Relaxed surfaces of La3ScO (Pm-3m)

Miller indices refer to the conventional cell with roughly a = 5.1 Å. A slab's termination, or an adsorbate's site, needn't be the most stable one. Unless it was free, the lattice is the bulk crystal's, which may come from another functional.

A (311) slab (21 La, 7 O and 7 Sc atoms), relaxed in r2SCAN+rVV10 with the first 15 atoms held:
35
Lattice="7.2151 0 0 3.6075 11.9649 0 0 0 27.177" pbc="T T F"
O 7.215 6.526 11.666
La 1.804 4.895 12.435
La 5.411 4.895 12.435
La 3.608 10.877 12.435
Sc 7.215 10.877 12.435
O 3.608 3.263 13.204
La 1.804 1.632 13.973
La 5.411 1.632 13.973
Sc 3.608 7.614 13.973
La 7.215 7.614 13.973
O 0 0 14.742
La 3.608 4.351 15.511
Sc 7.215 4.351 15.511
La 5.411 10.333 15.511
La 9.019 10.333 15.511
La 3.606 8.736 7.995
Sc 7.215 8.848 8.193
La 5.323 11.44 9.335
La 9.106 11.441 9.337
La 7.214 5.506 9.458
Sc 3.607 5.56 9.55
O 3.607 9.839 10.127
Sc 7.215 2.185 10.942
La 5.419 8.171 10.911
La 9.011 8.17 10.911
La 3.606 2.277 10.995
O 7.215 8.722 16.277
La 7.214 1.11 16.947
Sc 3.607 1.354 16.886
La 9.02 7.216 17.047
La 5.412 7.218 17.05
O 7.216 3.317 17.677
O 3.608 5.707 17.878
La 1.909 4.109 18.519
La 5.307 4.107 18.517

A (111) slab (15 La, 5 O and 5 Sc atoms), relaxed in r2SCAN+rVV10 with the first 10 atoms held:
25
Lattice="7.2151 0 0 3.6075 6.2485 0 0 0 28.895" pbc="T T F"
Sc 0 0 12.238
La 3.608 0 12.238
La 1.804 3.124 12.238
La 5.411 3.124 12.238
O 3.608 2.083 13.711
La 1.804 1.041 15.184
La 5.411 1.041 15.184
La 3.608 4.166 15.184
Sc 7.215 4.166 15.184
O 0 0 16.657
O 0 0 8.446
La 7.215 2.123 9.234
La 5.446 5.187 9.234
La 8.984 5.187 9.234
Sc 3.608 2.083 9.58
O 7.215 4.166 10.751
La 7.215 2.069 18.148
La 5.399 5.214 18.148
La 9.031 5.214 18.148
Sc 3.608 2.083 18.342
O 7.215 4.166 19.606
Sc 0 0 20.876
La 5.5 3.176 21.078
La 8.93 3.176 21.078
La 7.215 6.146 21.078

A (221) slab (36 La, 12 O and 12 Sc atoms), relaxed in r2SCAN+rVV10 with the first 24 atoms held:
60
Lattice="7.2151 0 0 0 21.6453 0 0 0 25.8437" pbc="T T F"
La 0 8.418 11.221
Sc 3.608 8.418 11.221
Sc 0 19.24 11.221
La 3.608 19.24 11.221
O 3.608 0 12.072
La 1.804 5.411 12.072
La 5.411 5.411 12.072
O 0 10.823 12.072
La 1.804 16.234 12.072
La 5.411 16.234 12.072
Sc 0 2.405 12.922
La 3.608 2.405 12.922
La 0 13.228 12.922
Sc 3.608 13.228 12.922
O 3.608 4.81 13.772
La 1.804 10.221 13.772
La 5.411 10.221 13.772
O 0 15.633 13.772
La 1.804 21.044 13.772
La 5.411 21.044 13.772
Sc 0 7.215 14.622
La 3.608 7.215 14.622
La 0 18.038 14.622
Sc 3.608 18.038 14.622
La 0 21.037 7.627
Sc 3.608 20.453 8.076
La 1.851 17.561 8.721
La 5.364 17.561 8.721
O 0 1.186 8.835
La 1.746 6.739 8.797
La 5.469 6.739 8.797
La 0 3.622 9.301
O 3.608 12.277 9.379
La 3.608 14.546 9.382
Sc 3.608 3.812 9.567
Sc 0 14.631 9.704
La 1.755 11.327 10.248
La 5.46 11.327 10.248
O 0 5.992 10.305
O 3.608 16.889 10.335
La 1.849 0.622 10.43
La 5.366 0.622 10.43
La 1.759 15.011 15.413
La 5.456 15.011 15.413
O 3.608 9.64 15.539
O 0 20.389 15.509
La 1.852 4.306 15.596
La 5.363 4.306 15.596
Sc 3.608 1.002 16.14
Sc 0 11.82 16.277
La 0 1.087 16.462
O 0 3.355 16.464
La 3.608 12.011 16.543
La 1.861 8.894 17.047
La 5.354 8.894 17.047
O 3.608 14.446 17.008
La 1.756 19.717 17.123
La 5.459 19.717 17.123
Sc 0 16.825 17.768
La 3.608 16.241 18.216
